Relaxed structures from a DFT study of AlMe2Cl adsorbed on bare Si0.5Ge0.5(100), with buckled dimers (p(2×2))

They can include metastable forms and reference structures, such as a clean host or a free molecule. Learned potentials proposed many of the starting structures, and made any amorphous part.

A slab (AlC2ClGe28H22Si28), relaxed in r2SCAN+rVV10 with the first 32 atoms held:
82
Lattice="11.0667 0 0 0 11.0667 0 0 0 31" pbc="T T F"
H 3.598 0.842 5.015
H 9.121 0.841 5.006
H 4.704 1.916 5.021
H 10.257 1.954 5.036
H 0.807 3.582 5.037
H 6.372 3.599 5.017
H 1.93 4.685 5.029
H 7.483 4.721 5.046
H 9.133 6.326 5.044
H 3.584 6.371 5
H 4.724 7.489 5.036
H 10.237 7.505 5.044
H 0.831 9.102 5.049
H 6.342 9.119 5.042
H 1.928 10.234 5.017
H 7.467 10.225 5.018
Ge 2.767 0 5.959
Ge 8.3 0 5.959
Si 0 2.767 5.959
Ge 5.533 2.767 5.959
Ge 2.767 5.533 5.959
Si 8.3 5.533 5.959
Si 0 8.3 5.959
Si 5.533 8.3 5.959
Si 1.383 1.383 7.343
Ge 6.917 1.383 7.343
Si 4.15 4.15 7.343
Ge 9.683 4.15 7.343
Si 1.383 6.917 7.343
Si 6.917 6.917 7.343
Ge 4.15 9.683 7.343
Ge 9.683 9.683 7.343
Si 5.532 0.001 8.719
Si 2.714 2.826 8.677
Si 0.057 5.518 8.697
Ge 5.545 5.517 8.722
Ge 2.763 8.258 8.744
Si 8.242 8.326 8.685
Ge 0.006 0.026 8.767
Ge 8.35 2.715 8.782
Ge 4.087 1.399 9.998
Si 6.929 4.106 10.05
Ge 9.638 6.89 9.951
Si 1.37 4.154 10.147
Si 1.397 9.665 10.068
Si 9.74 1.388 10.234
Ge 4.181 6.907 10.222
Ge 6.894 9.701 10.169
Si 8.277 5.513 11.305
Ge 5.495 2.785 11.424
Ge 11.009 8.297 11.394
Si 2.745 11.044 11.375
Ge 8.318 0.036 11.648
Si 0.052 2.772 11.574
Ge 2.762 5.49 11.643
Si 5.533 8.33 11.62
Si 7.018 6.857 12.738
Si 1.526 1.394 12.867
Ge 9.592 4.178 12.852
Si 4.064 9.758 12.854
Ge 6.983 1.582 13.043
Ge 1.481 7.103 13.008
Si 9.686 9.612 12.957
Ge 4.172 4.044 13.055
Si 10.47 6.223 13.634
Si 0.706 10.425 13.63
Si 4.872 0.731 13.651
Si 6.167 5.053 13.983
Ge 8.717 7.786 14.215
Ge 3.168 2.254 14.536
Ge 2.415 8.894 14.499
Ge 7.922 3.343 14.589
H 5.744 9.486 15.34
Cl 5.745 6.075 15.928
C 6.261 9.433 16.304
Al 7.391 7.836 16.378
H 6.86 10.344 16.407
H 5.496 9.446 17.086
H 8.709 6.119 17.75
C 8.294 7.111 17.943
H 9.12 7.755 18.254
H 7.612 7.021 18.793

A slab (AlC2ClGe28H22Si28), relaxed in r2SCAN+rVV10 with the first 32 atoms held:
82
Lattice="11.0667 0 0 0 11.0667 0 0 0 31" pbc="T T F"
H 3.598 0.842 5.015
H 9.121 0.841 5.006
H 4.704 1.916 5.021
H 10.257 1.954 5.036
H 0.807 3.582 5.037
H 6.372 3.599 5.017
H 1.93 4.685 5.029
H 7.483 4.721 5.046
H 9.133 6.326 5.044
H 3.584 6.371 5
H 4.724 7.489 5.036
H 10.237 7.505 5.044
H 0.831 9.102 5.049
H 6.342 9.119 5.042
H 1.928 10.234 5.017
H 7.467 10.225 5.018
Ge 2.767 0 5.959
Ge 8.3 0 5.959
Si 0 2.767 5.959
Ge 5.533 2.767 5.959
Ge 2.767 5.533 5.959
Si 8.3 5.533 5.959
Si 0 8.3 5.959
Si 5.533 8.3 5.959
Si 1.383 1.383 7.343
Ge 6.917 1.383 7.343
Si 4.15 4.15 7.343
Ge 9.683 4.15 7.343
Si 1.383 6.917 7.343
Si 6.917 6.917 7.343
Ge 4.15 9.683 7.343
Ge 9.683 9.683 7.343
Si 2.711 2.829 8.67
Si 0.034 5.531 8.704
Ge 5.543 5.513 8.727
Ge 2.771 8.252 8.736
Si 8.246 8.323 8.691
Si 5.554 11.055 8.712
Ge 0.007 0.03 8.764
Ge 8.34 2.721 8.79
Ge 4.093 1.381 9.958
Ge 9.636 6.912 9.993
Si 1.393 9.647 10.042
Si 6.936 4.128 10.076
Si 1.355 4.159 10.13
Si 9.728 1.386 10.232
Ge 4.191 6.909 10.225
Ge 6.907 9.694 10.184
Si 2.767 11.024 11.306
Ge 5.494 2.754 11.409
Si 8.26 5.535 11.373
Ge 11.015 8.332 11.412
Si 0.032 2.788 11.555
Ge 2.701 5.54 11.619
Si 5.549 8.313 11.638
Ge 8.373 11.054 11.671
Si 1.479 1.298 12.715
Si 4.043 9.724 12.832
Ge 9.624 4.224 12.875
Si 7.058 6.941 12.882
Ge 7.018 1.554 13.029
Ge 4.113 4.089 13.012
Ge 1.455 7.138 13.028
Si 9.73 9.564 13.008
Si 4.935 0.64 13.613
Si 6.247 4.903 13.675
Si 10.405 6.335 13.665
Si 0.605 10.561 13.938
Ge 3.167 2.164 14.24
Ge 7.928 3.338 14.55
Ge 8.706 7.877 14.499
Ge 2.415 8.91 14.539
H 0.252 3.935 15.416
Cl 0.141 0.496 15.881
Al 1.837 2.188 16.402
C 0.755 3.818 16.381
H 1.377 4.705 16.535
H 11.048 3.816 17.154
H 3.108 0.384 17.703
C 2.726 1.381 17.934
H 3.575 1.988 18.262
H 2.047 1.282 18.786

A slab (AlC2ClGe28H22Si28), relaxed in r2SCAN+rVV10 with the first 32 atoms held:
82
Lattice="11.0667 0 0 0 11.0667 0 0 0 31" pbc="T T F"
H 3.598 0.842 5.015
H 9.121 0.841 5.006
H 4.704 1.916 5.021
H 10.257 1.954 5.036
H 0.807 3.582 5.037
H 6.372 3.599 5.017
H 1.93 4.685 5.029
H 7.483 4.721 5.046
H 9.133 6.326 5.044
H 3.584 6.371 5
H 4.724 7.489 5.036
H 10.237 7.505 5.044
H 0.831 9.102 5.049
H 6.342 9.119 5.042
H 1.928 10.234 5.017
H 7.467 10.225 5.018
Ge 2.767 0 5.959
Ge 8.3 0 5.959
Si 0 2.767 5.959
Ge 5.533 2.767 5.959
Ge 2.767 5.533 5.959
Si 8.3 5.533 5.959
Si 0 8.3 5.959
Si 5.533 8.3 5.959
Si 1.383 1.383 7.343
Ge 6.917 1.383 7.343
Si 4.15 4.15 7.343
Ge 9.683 4.15 7.343
Si 1.383 6.917 7.343
Si 6.917 6.917 7.343
Ge 4.15 9.683 7.343
Ge 9.683 9.683 7.343
Si 2.707 2.828 8.673
Si 0.049 5.517 8.703
Ge 5.543 5.519 8.726
Ge 2.762 8.264 8.742
Si 8.251 8.311 8.682
Si 5.537 11.063 8.719
Ge 0.005 0.038 8.761
Ge 8.345 2.725 8.786
Ge 4.096 1.412 9.984
Ge 9.658 6.913 9.975
Si 6.959 4.149 10.066
Si 1.413 9.697 10.055
Si 9.738 1.395 10.232
Si 1.355 4.137 10.152
Ge 4.162 6.891 10.223
Ge 6.895 9.67 10.162
Ge 5.543 2.777 11.404
Si 8.333 5.508 11.358
Ge 0.027 8.291 11.373
Si 2.773 11.061 11.369
Ge 8.331 -0.001 11.617
Si 0.033 2.764 11.602
Ge 2.715 5.501 11.645
Si 5.521 8.308 11.618
Si 6.941 6.8 12.801
Si 1.518 1.362 12.863
Ge 9.621 4.199 12.912
Si 9.755 9.625 12.916
Si 4.035 9.702 12.858
Ge 6.947 1.485 13.015
Ge 4.07 3.986 13.045
Ge 1.331 7.023 13.001
Si 0.772 10.365 13.625
Si 4.833 0.662 13.655
Si 6.215 4.744 13.668
Ge 8.925 7.602 13.928
Si 10.657 5.924 14.252
Ge 3.139 2.201 14.543
Ge 7.925 3.229 14.521
Ge 2.403 8.779 14.465
Cl 8.459 7.952 16.185
Al 10.239 6.333 16.722
H 0.682 8.413 17.038
H 8.328 4.673 17.264
H 1.487 6.97 17.633
C 0.517 7.471 17.565
C 9.293 4.936 17.702
H 9.88 4.015 17.752
H 0.206 7.716 18.586
H 9.112 5.262 18.732

A slab (AlC2ClGe28H22Si28), relaxed in r2SCAN+rVV10 with the first 32 atoms held:
82
Lattice="11.0667 0 0 0 11.0667 0 0 0 31" pbc="T T F"
H 3.598 0.842 5.015
H 9.121 0.841 5.006
H 4.704 1.916 5.021
H 10.257 1.954 5.036
H 0.807 3.582 5.037
H 6.372 3.599 5.017
H 1.93 4.685 5.029
H 7.483 4.721 5.046
H 9.133 6.326 5.044
H 3.584 6.371 5
H 4.724 7.489 5.036
H 10.237 7.505 5.044
H 0.831 9.102 5.049
H 6.342 9.119 5.042
H 1.928 10.234 5.017
H 7.467 10.225 5.018
Ge 2.767 0 5.959
Ge 8.3 0 5.959
Si 0 2.767 5.959
Ge 5.533 2.767 5.959
Ge 2.767 5.533 5.959
Si 8.3 5.533 5.959
Si 0 8.3 5.959
Si 5.533 8.3 5.959
Si 1.383 1.383 7.343
Ge 6.917 1.383 7.343
Si 4.15 4.15 7.343
Ge 9.683 4.15 7.343
Si 1.383 6.917 7.343
Si 6.917 6.917 7.343
Ge 4.15 9.683 7.343
Ge 9.683 9.683 7.343
Si 2.715 2.818 8.668
Si 0.037 5.53 8.703
Ge 5.541 5.526 8.719
Ge 2.768 8.256 8.74
Si 8.244 8.321 8.694
Si 5.554 11.051 8.714
Ge 0.004 0.032 8.764
Ge 8.339 2.727 8.79
Ge 4.115 1.398 9.965
Ge 9.651 6.922 9.992
Si 1.411 9.677 10.047
Si 1.354 4.142 10.123
Si 6.942 4.157 10.06
Si 9.712 1.372 10.236
Ge 4.187 6.908 10.23
Ge 6.898 9.681 10.194
Si 2.825 11.007 11.318
Ge 5.555 2.759 11.374
Si 8.277 5.545 11.367
Ge 11.04 8.342 11.402
Si 0.029 2.77 11.549
Ge 2.701 5.513 11.609
Si 5.53 8.31 11.662
Ge 8.337 11.065 11.685
Si 1.494 1.277 12.711
Ge 9.591 4.173 12.883
Si 7.055 6.924 12.881
Si 4.03 9.724 12.873
Ge 6.869 1.503 12.989
Ge 4.153 4.068 12.972
Ge 1.417 7.082 13.011
Si 9.7 9.547 12.995
Si 6.276 4.868 13.678
Si 10.368 6.283 13.663
Si 0.646 10.447 13.84
Si 5.071 0.364 14.112
Ge 3.323 2.091 14.185
Ge 7.881 3.243 14.51
Ge 8.7 7.855 14.491
Ge 2.413 8.821 14.517
Al 1.384 2.364 15.57
H 6.309 10.169 15.834
C 5.521 10.927 15.869
Cl 0.23 0.488 15.978
H 0.922 4.822 16.02
H 10.48 3.879 16.128
H 5.896 0.715 16.436
C 0.481 3.882 16.36
H 4.662 10.501 16.39
H 0.58 3.844 17.45

A slab (AlC2ClGe28H22Si28), relaxed in r2SCAN+rVV10 with the first 32 atoms held:
82
Lattice="11.0667 0 0 0 11.0667 0 0 0 31" pbc="T T F"
H 3.598 0.842 5.015
H 9.121 0.841 5.006
H 4.704 1.916 5.021
H 10.257 1.954 5.036
H 0.807 3.582 5.037
H 6.372 3.599 5.017
H 1.93 4.685 5.029
H 7.483 4.721 5.046
H 9.133 6.326 5.044
H 3.584 6.371 5
H 4.724 7.489 5.036
H 10.237 7.505 5.044
H 0.831 9.102 5.049
H 6.342 9.119 5.042
H 1.928 10.234 5.017
H 7.467 10.225 5.018
Ge 2.767 0 5.959
Ge 8.3 0 5.959
Si 0 2.767 5.959
Ge 5.533 2.767 5.959
Ge 2.767 5.533 5.959
Si 8.3 5.533 5.959
Si 0 8.3 5.959
Si 5.533 8.3 5.959
Si 1.383 1.383 7.343
Ge 6.917 1.383 7.343
Si 4.15 4.15 7.343
Ge 9.683 4.15 7.343
Si 1.383 6.917 7.343
Si 6.917 6.917 7.343
Ge 4.15 9.683 7.343
Ge 9.683 9.683 7.343
Si 2.719 2.819 8.673
Si 0.041 5.526 8.703
Ge 5.53 5.531 8.722
Ge 2.768 8.259 8.745
Si 8.246 8.318 8.692
Si 5.544 11.054 8.711
Ge 0.012 0.027 8.763
Ge 8.345 2.728 8.784
Ge 4.109 1.388 9.979
Si 6.939 4.148 10.043
Ge 9.649 6.911 9.989
Si 1.369 4.154 10.13
Si 1.41 9.675 10.062
Si 9.73 1.383 10.224
Ge 4.171 6.908 10.245
Ge 6.887 9.684 10.176
Si 8.221 5.579 11.343
Ge 5.511 2.795 11.366
Ge 0.001 8.305 11.404
Si 2.77 11.053 11.362
Si 0.059 2.756 11.546
Ge 2.726 5.485 11.648
Ge 8.369 11.042 11.64
Si 5.548 8.308 11.655
Si 1.516 1.356 12.842
Ge 9.609 4.234 12.77
Si 7.038 6.902 12.88
Si 4.022 9.696 12.87
Ge 6.893 1.462 12.959
Ge 4.172 4.017 12.982
Ge 1.38 7.05 13.015
Si 9.67 9.516 12.985
Si 0.67 10.38 13.606
Si 4.769 0.68 13.663
Si 10.383 6.223 13.91
Si 5.951 5.194 14.101
Ge 7.625 3.413 14.275
Ge 3.138 2.273 14.484
Ge 8.64 7.88 14.503
Ge 2.356 8.842 14.495
Al 9.716 3.274 15.416
H 10.218 0.809 15.732
H 4.718 6.492 15.803
C 5.486 5.713 15.85
H 0.649 1.754 15.96
C 10.639 1.734 16.138
Cl 10.719 5.175 16.068
H 5.082 4.87 16.413
H 6.348 6.119 16.383
H 10.483 1.716 17.223

The free adsorbate (AlC2ClH6), relaxed in r2SCAN+rVV10:
10
AlC2ClH6
Al 0.322 0.429 -0.219
C 0.828 -1.373 -0.717
H 1.807 -1.627 -0.3
H 0.928 -1.469 -1.801
H 0.117 -2.127 -0.375
C -1.157 0.95 0.918
H -1.789 0.11 1.211
H -1.789 1.693 0.425
H -0.791 1.424 1.833
Cl 1.524 1.991 -0.975
